Relaxed crystal structures

GeF2 (P41212), relaxed in r2SCAN+rVV10:
{"group": "P4_12_12", "cell": {"a": 4.82, "c": 8.037}, "sites": [["Ge", "4a", 0.008, 0.008, 0], ["F", "8b", 0.1294, 0.2682, 0.1543]]}

GeF2 (Pnma), relaxed in r2SCAN+rVV10:
{"group": "Pnma", "cell": {"a": 5.264, "b": 4.19, "c": 8.148}, "sites": [["Ge", "4c", 0.223, 0.25, 0.0892], ["F", "4c", 0.8882, 0.25, -0.023], ["F", "4c", 0.3799, 0.25, 0.8939]]}

GeF2 (Pbcn), relaxed in r2SCAN+rVV10:
{"group": "Pbcn", "cell": {"a": 7.367, "b": 4.828, "c": 5.156}, "sites": [["Ge", "4c", 0, 0.2073, 0.25], ["F", "8d", 0.3555, 0.4264, 0.3998]]}

GeF2 (P213), relaxed in r2SCAN+rVV10:
{"group": "P2_13", "cell": {"a": 5.832}, "sites": [["Ge", "4a", 0.9443, 0.9443, 0.9443], ["F", "4a", 0.3017, 0.3017, 0.3017], ["F", "4a", 0.7633, 0.7633, 0.7633]]}

GeF2 (Pnma), relaxed in r2SCAN+rVV10:
{"group": "Pnma", "cell": {"a": 8.799, "b": 4.226, "c": 4.857}, "sites": [["Ge", "4c", 0.0888, 0.25, 0.2349], ["F", "4c", 0.9457, 0.25, 0.9191], ["F", "4c", 0.2471, 0.25, 0.003]]}

GeF2 (P21/c), relaxed in r2SCAN+rVV10:
{"group": "P2_1/n", "cell": {"a": 5.478, "b": 7.379, "c": 8.096, "beta": 109.1}, "sites": [["Ge", "2a", 0, 0, 0], ["Ge", "4e", 0.7053, 0.998, 0.3696], ["F", "4e", 0.3696, -0.0322, 0.2159], ["F", "4e", 0.8106, 0.0967, 0.1922], ["F", "4e", 0.6239, 0.2317, 0.4262]]}

GeF2 (I-4), relaxed in r2SCAN+rVV10:
{"group": "I-4", "cell": {"a": 9.324, "c": 4.336}, "sites": [["Ge", "8g", 0.2626, 0.9707, -0.0666], ["F", "8g", 0.1118, 0.1157, 0.8127], ["F", "8g", 0.3041, 0.0929, 0.2467]]}

GeF2 (P3121), relaxed in r2SCAN+rVV10:
{"group": "P3_121", "cell": {"a": 4.577, "c": 7.685}, "sites": [["Ge", "3a", 0.3157, 0, "1/3"], ["F", "6c", 0.7458, 0.2944, 0.4173]]}

GeF2 (Pnma), relaxed in r2SCAN+rVV10:
{"group": "Pnma", "cell": {"a": 9.621, "b": 4.203, "c": 5.234}, "sites": [["Ge", "4c", 0.9233, 0.25, 0.2239], ["F", "4c", 0.0213, 0.25, 0.8894], ["F", "4c", 0.0877, 0.25, 0.3834]]}
